Relaxed crystal structures

LiSc2Zr3Ni4CuPb2Sn3 (I-4m2), relaxed in r2SCAN+rVV10:
{"group": "I-4m2", "cell": {"a": 4.348, "c": 31.293}, "sites": [["Sn", "2a", 0, 0, 0], ["Sn", "4e", 0, 0, 0.4032], ["Pb", "4e", 0, 0, 0.1966], ["Zr", "2b", 0, 0, 0.5], ["Zr", "4e", 0, 0, 0.0971], ["Sc", "4e", 0, 0, 0.3088], ["Ni", "4f", 0, 0.5, 0.0484], ["Ni", "4f", 0, 0.5, 0.6444], ["Cu", "2c", 0, 0.5, 0.25], ["Li", "2d", 0, 0.5, 0.75]]}

LiSc2Zr3Pt4AuPb2Sn3 (I-4m2), relaxed in r2SCAN+rVV10:
{"group": "I-4m2", "cell": {"a": 4.528, "c": 32.575}, "sites": [["Sn", "2a", 0, 0, 0], ["Sn", "4e", 0, 0, 0.403], ["Pb", "4e", 0, 0, 0.196], ["Zr", "2b", 0, 0, 0.5], ["Zr", "4e", 0, 0, 0.097], ["Sc", "4e", 0, 0, 0.3076], ["Pt", "4f", 0, 0.5, 0.0484], ["Pt", "4f", 0, 0.5, 0.6442], ["Au", "2c", 0, 0.5, 0.25], ["Li", "2d", 0, 0.5, 0.75]]}

Th7Sc3Pt7Au3Pb7Sn3 (R3m), relaxed in r2SCAN+rVV10:
{"group": "R3m", "cell": {"a": 4.755, "c": 117.175}, "sites": [["Pb", "3a", 0, 0, 0], ["Sn", "3a", 0, 0, 0.6981], ["Pb", "3a", 0, 0, 0.3996], ["Pb", "3a", 0, 0, 0.0997], ["Sn", "3a", 0, 0, 0.7978], ["Pb", "3a", 0, 0, 0.4993], ["Pb", "3a", 0, 0, 0.1994], ["Sn", "3a", 0, 0, 0.8975], ["Pb", "3a", 0, 0, 0.5989], ["Pb", "3a", 0, 0, 0.2997], ["Au", "3a", 0, 0, 0.0239], ["Pt", "3a", 0, 0, 0.7236], ["Pt", "3a", 0, 0, 0.4251], ["Au", "3a", 0, 0, 0.1236], ["Pt", "3a", 0, 0, 0.8233], ["Pt", "3a", 0, 0, 0.5248], ["Au", "3a", 0, 0, 0.2232], ["Pt", "3a", 0, 0, 0.9231], ["Pt", "3a", 0, 0, 0.6244], ["Pt", "3a", 0, 0, 0.3254], ["Sc", "3a", 0, 0, 0.3488], ["Th", "3a", 0, 0, 0.0491], ["Th", "3a", 0, 0, 0.7495], ["Sc", "3a", 0, 0, 0.4485], ["Th", "3a", 0, 0, 0.1488], ["Th", "3a", 0, 0, 0.8492], ["Sc", "3a", 0, 0, 0.5482], ["Th", "3a", 0, 0, 0.2485], ["Th", "3a", 0, 0, 0.949], ["Th", "3a", 0, 0, 0.6498]]}

Sc3Zr7Pt7Au3Pb7Sn3 (R3m), relaxed in r2SCAN+rVV10:
{"group": "R3m", "cell": {"a": 4.55, "c": 111.791}, "sites": [["Sn", "3a", 0, 0, 0], ["Pb", "3a", 0, 0, 0.7005], ["Pb", "3a", 0, 0, 0.4006], ["Sn", "3a", 0, 0, 0.1], ["Pb", "3a", 0, 0, 0.8005], ["Pb", "3a", 0, 0, 0.5006], ["Sn", "3a", 0, 0, 0.2], ["Pb", "3a", 0, 0, 0.9005], ["Pb", "3a", 0, 0, 0.6006], ["Pb", "3a", 0, 0, 0.3006], ["Au", "3a", 0, 0, 0.0249], ["Pt", "3a", 0, 0, 0.7255], ["Pt", "3a", 0, 0, 0.4256], ["Au", "3a", 0, 0, 0.1249], ["Pt", "3a", 0, 0, 0.8255], ["Pt", "3a", 0, 0, 0.5256], ["Au", "3a", 0, 0, 0.2249], ["Pt", "3a", 0, 0, 0.9255], ["Pt", "3a", 0, 0, 0.6255], ["Pt", "3a", 0, 0, 0.3256], ["Sc", "3a", 0, 0, 0.3497], ["Zr", "3a", 0, 0, 0.0507], ["Zr", "3a", 0, 0, 0.7506], ["Sc", "3a", 0, 0, 0.4497], ["Zr", "3a", 0, 0, 0.1507], ["Zr", "3a", 0, 0, 0.8506], ["Sc", "3a", 0, 0, 0.5497], ["Zr", "3a", 0, 0, 0.2507], ["Zr", "3a", 0, 0, 0.9506], ["Zr", "3a", 0, 0, 0.6506]]}

ThSc3Zr6Pt7Au3Pb7Sn3 (R3m), relaxed in r2SCAN+rVV10:
{"group": "R3m", "cell": {"a": 4.575, "c": 112.77}, "sites": [["Sn", "3a", 0, 0, 0], ["Pb", "3a", 0, 0, 0.7001], ["Pb", "3a", 0, 0, 0.3997], ["Sn", "3a", 0, 0, 0.0987], ["Pb", "3a", 0, 0, 0.7988], ["Pb", "3a", 0, 0, 0.4984], ["Sn", "3a", 0, 0, 0.1974], ["Pb", "3a", 0, 0, 0.8974], ["Pb", "3a", 0, 0, 0.5975], ["Pb", "3a", 0, 0, 0.3013], ["Au", "3a", 0, 0, 0.0246], ["Pt", "3a", 0, 0, 0.7249], ["Pt", "3a", 0, 0, 0.4245], ["Au", "3a", 0, 0, 0.1233], ["Pt", "3a", 0, 0, 0.8236], ["Pt", "3a", 0, 0, 0.5232], ["Au", "3a", 0, 0, 0.2221], ["Pt", "3a", 0, 0, 0.9221], ["Pt", "3a", 0, 0, 0.6258], ["Pt", "3a", 0, 0, 0.3259], ["Sc", "3a", 0, 0, 0.3496], ["Zr", "3a", 0, 0, 0.0501], ["Zr", "3a", 0, 0, 0.7497], ["Sc", "3a", 0, 0, 0.4483], ["Zr", "3a", 0, 0, 0.1489], ["Zr", "3a", 0, 0, 0.8484], ["Sc", "3a", 0, 0, 0.547], ["Zr", "3a", 0, 0, 0.2477], ["Th", "3a", 0, 0, 0.9491], ["Zr", "3a", 0, 0, 0.6507]]}

Lu3Th7Pt7Au3Pb7Sn3 (R3m), relaxed in r2SCAN+rVV10:
{"group": "R3m", "cell": {"a": 4.773, "c": 117.842}, "sites": [["Sn", "3a", 0, 0, 0], ["Pb", "3a", 0, 0, 0.699], ["Pb", "3a", 0, 0, 0.4], ["Sn", "3a", 0, 0, 0.0998], ["Pb", "3a", 0, 0, 0.7988], ["Pb", "3a", 0, 0, 0.4998], ["Sn", "3a", 0, 0, 0.1996], ["Pb", "3a", 0, 0, 0.8986], ["Pb", "3a", 0, 0, 0.5996], ["Pb", "3a", 0, 0, 0.3002], ["Au", "3a", 0, 0, 0.0236], ["Pt", "3a", 0, 0, 0.7246], ["Pt", "3a", 0, 0, 0.4255], ["Au", "3a", 0, 0, 0.1235], ["Pt", "3a", 0, 0, 0.8245], ["Pt", "3a", 0, 0, 0.5253], ["Au", "3a", 0, 0, 0.2233], ["Pt", "3a", 0, 0, 0.9243], ["Pt", "3a", 0, 0, 0.6249], ["Pt", "3a", 0, 0, 0.3257], ["Lu", "3a", 0, 0, 0.3491], ["Th", "3a", 0, 0, 0.0496], ["Th", "3a", 0, 0, 0.75], ["Lu", "3a", 0, 0, 0.449], ["Th", "3a", 0, 0, 0.1494], ["Th", "3a", 0, 0, 0.8499], ["Lu", "3a", 0, 0, 0.5488], ["Th", "3a", 0, 0, 0.2492], ["Th", "3a", 0, 0, 0.9497], ["Th", "3a", 0, 0, 0.6502]]}

Th3Sc3Zr4Pt7Au3Pb7Sn3 (R3m), relaxed in r2SCAN+rVV10:
{"group": "R3m", "cell": {"a": 4.627, "c": 114.683}, "sites": [["Sn", "3a", 0, 0, 0], ["Pb", "3a", 0, 0, 0.6999], ["Pb", "3a", 0, 0, 0.4027], ["Sn", "3a", 0, 0, 0.1004], ["Pb", "3a", 0, 0, 0.8004], ["Pb", "3a", 0, 0, 0.5031], ["Sn", "3a", 0, 0, 0.2009], ["Pb", "3a", 0, 0, 0.9008], ["Pb", "3a", 0, 0, 0.6036], ["Pb", "3a", 0, 0, 0.3019], ["Au", "3a", 0, 0, 0.0241], ["Pt", "3a", 0, 0, 0.7275], ["Pt", "3a", 0, 0, 0.4267], ["Au", "3a", 0, 0, 0.1245], ["Pt", "3a", 0, 0, 0.828], ["Pt", "3a", 0, 0, 0.5272], ["Au", "3a", 0, 0, 0.225], ["Pt", "3a", 0, 0, 0.9284], ["Pt", "3a", 0, 0, 0.6275], ["Pt", "3a", 0, 0, 0.3262], ["Sc", "3a", 0, 0, 0.3496], ["Th", "3a", 0, 0, 0.0511], ["Zr", "3a", 0, 0, 0.7519], ["Sc", "3a", 0, 0, 0.4501], ["Th", "3a", 0, 0, 0.1516], ["Zr", "3a", 0, 0, 0.8523], ["Sc", "3a", 0, 0, 0.5505], ["Th", "3a", 0, 0, 0.252], ["Zr", "3a", 0, 0, 0.9527], ["Zr", "3a", 0, 0, 0.6517]]}

Th3Sc3Hf4Pt7Au3Pb7Sn3 (R3m), relaxed in r2SCAN+rVV10:
{"group": "R3m", "cell": {"a": 4.615, "c": 114.542}, "sites": [["Sn", "3a", 0, 0, 0], ["Pb", "3a", 0, 0, 0.7001], ["Pb", "3a", 0, 0, 0.4028], ["Sn", "3a", 0, 0, 0.1005], ["Pb", "3a", 0, 0, 0.8006], ["Pb", "3a", 0, 0, 0.5033], ["Sn", "3a", 0, 0, 0.201], ["Pb", "3a", 0, 0, 0.9011], ["Pb", "3a", 0, 0, 0.6038], ["Pb", "3a", 0, 0, 0.302], ["Au", "3a", 0, 0, 0.0241], ["Pt", "3a", 0, 0, 0.728], ["Pt", "3a", 0, 0, 0.4267], ["Au", "3a", 0, 0, 0.1246], ["Pt", "3a", 0, 0, 0.8285], ["Pt", "3a", 0, 0, 0.5272], ["Au", "3a", 0, 0, 0.2251], ["Pt", "3a", 0, 0, 0.929], ["Pt", "3a", 0, 0, 0.6278], ["Pt", "3a", 0, 0, 0.3261], ["Sc", "3a", 0, 0, 0.3497], ["Th", "3a", 0, 0, 0.0513], ["Hf", "3a", 0, 0, 0.7521], ["Sc", "3a", 0, 0, 0.4502], ["Th", "3a", 0, 0, 0.1518], ["Hf", "3a", 0, 0, 0.8526], ["Sc", "3a", 0, 0, 0.5507], ["Th", "3a", 0, 0, 0.2523], ["Hf", "3a", 0, 0, 0.953], ["Hf", "3a", 0, 0, 0.6518]]}

Y3Zr7Pt7Au3Pb7Sn3 (R3m), relaxed in r2SCAN+rVV10:
{"group": "R3m", "cell": {"a": 4.605, "c": 112.751}, "sites": [["Sn", "3a", 0, 0, 0], ["Pb", "3a", 0, 0, 0.7015], ["Pb", "3a", 0, 0, 0.4018], ["Sn", "3a", 0, 0, 0.1002], ["Pb", "3a", 0, 0, 0.8017], ["Pb", "3a", 0, 0, 0.502], ["Sn", "3a", 0, 0, 0.2004], ["Pb", "3a", 0, 0, 0.9019], ["Pb", "3a", 0, 0, 0.6022], ["Pb", "3a", 0, 0, 0.3014], ["Au", "3a", 0, 0, 0.0245], ["Pt", "3a", 0, 0, 0.7274], ["Pt", "3a", 0, 0, 0.4269], ["Au", "3a", 0, 0, 0.1248], ["Pt", "3a", 0, 0, 0.8276], ["Pt", "3a", 0, 0, 0.5271], ["Au", "3a", 0, 0, 0.225], ["Pt", "3a", 0, 0, 0.9278], ["Pt", "3a", 0, 0, 0.6271], ["Pt", "3a", 0, 0, 0.3266], ["Zr", "3a", 0, 0, 0.3503], ["Y", "3a", 0, 0, 0.0517], ["Zr", "3a", 0, 0, 0.7512], ["Zr", "3a", 0, 0, 0.4505], ["Y", "3a", 0, 0, 0.1519], ["Zr", "3a", 0, 0, 0.8514], ["Zr", "3a", 0, 0, 0.5507], ["Y", "3a", 0, 0, 0.2522], ["Zr", "3a", 0, 0, 0.9516], ["Zr", "3a", 0, 0, 0.6512]]}

Th3Sc3Zr4Pt7Au3Pb7Sn3 (P3m1), relaxed in r2SCAN+rVV10:
{"group": "P3m1", "cell": {"a": 4.584, "c": 37.106}, "sites": [["Sn", "1b", "1/3", "2/3", 0], ["Pb", "1c", "2/3", "1/3", 0.098], ["Pb", "1b", "1/3", "2/3", 0.2074], ["Sn", "1c", "2/3", "1/3", 0.3013], ["Pb", "1b", "1/3", "2/3", 0.3992], ["Pb", "1c", "2/3", "1/3", 0.5088], ["Sn", "1b", "1/3", "2/3", 0.6026], ["Pb", "1c", "2/3", "1/3", 0.7006], ["Pb", "1b", "1/3", "2/3", 0.8099], ["Pb", "1c", "2/3", "1/3", 0.9059], ["Au", "1b", "1/3", "2/3", 0.0744], ["Pt", "1c", "2/3", "1/3", 0.1821], ["Pt", "1b", "1/3", "2/3", 0.2822], ["Au", "1c", "2/3", "1/3", 0.3757], ["Pt", "1b", "1/3", "2/3", 0.4833], ["Pt", "1c", "2/3", "1/3", 0.5835], ["Au", "1b", "1/3", "2/3", 0.677], ["Pt", "1c", "2/3", "1/3", 0.7845], ["Pt", "1b", "1/3", "2/3", 0.884], ["Pt", "1c", "2/3", "1/3", 0.9808], ["Sc", "1a", 0, 0, 0.0434], ["Th", "1a", 0, 0, 0.1497], ["Zr", "1a", 0, 0, 0.254], ["Sc", "1a", 0, 0, 0.3447], ["Th", "1a", 0, 0, 0.451], ["Zr", "1a", 0, 0, 0.5554], ["Sc", "1a", 0, 0, 0.6461], ["Th", "1a", 0, 0, 0.7525], ["Zr", "1a", 0, 0, 0.8577], ["Zr", "1a", 0, 0, 0.9529]]}
